Relaxed surfaces of LaIr2Ga3 (Cmcm)

Miller indices refer to the conventional cell with roughly a = 9.7 Å, b = 8.0 Å, c = 5.7 Å. A slab's termination, or an adsorbate's site, needn't be the most stable one. Unless it was free, the lattice is the bulk crystal's, which may come from another functional.

A (100) slab (12 Ga, 8 Ir and 4 La atoms), relaxed in r2SCAN:
24
Lattice="5.6656 0 0 0 7.9172 0 0 0 25.4187" pbc="T T F"
Ga 1.416 3.715 7.83
La 4.249 1.966 8.153
Ga 1.416 1.731 9.526
Ga 4.249 6.11 9.684
Ir 2.88 3.983 9.854
Ir 5.618 3.983 9.854
Ga 1.416 5.972 10.293
Ir 2.883 0.089 10.672
Ir 5.616 0.089 10.672
Ga 4.249 2.373 11.182
La 1.416 2.678 12.54
Ga 1.416 7.415 12.629
Ga 4.249 0.502 12.79
La 4.249 5.24 12.879
Ga 1.416 5.544 14.237
Ir 0.05 7.828 14.746
Ir 2.783 7.828 14.746
Ga 4.249 1.945 15.125
Ir 0.047 3.935 15.565
Ir 2.785 3.935 15.565
Ga 1.416 1.807 15.735
Ga 4.249 6.186 15.893
La 1.416 5.951 17.266
Ga 4.249 4.203 17.588

A (100) slab with CO added as an adsorbate (1 C, 12 Ga, 8 Ir, 4 La and 1 O atoms), relaxed in r2SCAN with the first 14 atoms held:
26
Lattice="5.6656 0 0 0 7.9172 0 0 0 25.4187" pbc="T T F"
Ga 1.416 3.715 6.58
La 4.249 1.966 6.903
Ga 1.416 1.731 8.276
Ga 4.249 6.11 8.434
Ir 2.88 3.983 8.604
Ir 5.618 3.983 8.604
Ga 1.416 5.972 9.043
Ir 2.883 0.089 9.422
Ir 5.616 0.089 9.422
Ga 4.249 2.373 9.932
La 1.416 2.678 11.29
Ga 1.416 7.415 11.379
Ga 4.249 0.502 11.54
La 4.249 5.24 11.629
Ga 1.5 5.487 13.053
Ir 2.714 0.034 13.465
Ir 5.632 7.749 13.503
Ga 4.152 2.08 13.725
Ga 1.177 1.84 14.347
Ir 5.553 4.047 14.308
Ga 4.036 6.231 14.663
Ir 2.657 3.882 14.804
La 1.266 6.509 15.993
C 2.396 3.103 16.458
Ga 4.556 4.605 16.547
O 2.152 2.534 17.448

A (100) slab with CO added as an adsorbate (1 C, 12 Ga, 8 Ir, 4 La and 1 O atoms), relaxed in r2SCAN with the first 14 atoms held:
26
Lattice="5.6656 0 0 0 7.9172 0 0 0 25.4187" pbc="T T F"
Ga 1.416 3.715 6.58
La 4.249 1.966 6.903
Ga 1.416 1.731 8.276
Ga 4.249 6.11 8.434
Ir 2.88 3.983 8.604
Ir 5.618 3.983 8.604
Ga 1.416 5.972 9.043
Ir 2.883 0.089 9.422
Ir 5.616 0.089 9.422
Ga 4.249 2.373 9.932
La 1.416 2.678 11.29
Ga 1.416 7.415 11.379
Ga 4.249 0.502 11.54
La 4.249 5.24 11.629
Ga 1.411 5.587 13.026
Ir 0.019 7.831 13.518
Ir 2.753 7.862 13.472
Ga 4.221 1.965 13.856
Ir 2.77 3.939 14.291
Ir 0.024 3.95 14.251
Ga 1.393 1.826 14.498
Ga 4.156 6.138 14.616
La 1.27 6.153 16.128
Ga 4.302 3.927 16.3
C 4.086 5.97 16.785
O 3.259 6.55 17.522
